Relaxed structures: P63/mmc AuSn(10-10) on P-3m1 Ag2F(10-10)

2 cells of AuSn(10-10) on 3 of Ag2F(10-10), with [0001] along [0001]; the film is strained by +2.8% and +2.3% in the plane and −3.2% along its normal. The learned potential PET-MAD placed the film on the substrate, for up to three pairs of terminations. DFT then relaxed up to 6 Å on each side of the interface, with the rest of the substrate held and the rest of the film rigid, and the same atoms of each slab alone.

The strained slab of P63/mmc AuSn(10-10) alone (16 Au and 16 Sn atoms), relaxed in r2SCAN+rVV10:
32
Lattice="0 5.714 0 -8.9094 0 0 0 0 25.92" pbc="T T F"
Sn -8.864 0.669 6.526
Sn -4.409 0.669 6.526
Au -6.637 2.104 7.616
Au -2.182 2.104 7.616
Au -6.637 4.948 7.617
Au -2.182 4.948 7.617
Sn -8.865 3.527 8.586
Sn -4.41 3.527 8.586
Sn -6.645 0.67 10.073
Sn -2.19 0.67 10.073
Au -8.872 2.118 11.15
Au -4.418 2.118 11.15
Au -8.873 4.937 11.15
Au -4.418 4.937 11.15
Sn -6.645 3.528 12.285
Sn -2.191 3.528 12.285
Sn -8.872 0.671 13.615
Sn -4.418 0.671 13.615
Au -6.646 2.099 14.768
Au -2.191 2.099 14.768
Au -6.645 4.956 14.768
Au -2.19 4.956 14.768
Sn -8.872 3.528 15.819
Sn -4.417 3.528 15.819
Sn -6.631 0.671 17.305
Sn -2.176 0.671 17.305
Au -8.859 2.088 18.294
Au -4.404 2.088 18.294
Au -8.857 4.963 18.3
Au -4.402 4.963 18.3
Sn -6.63 3.527 19.341
Sn -2.175 3.527 19.341
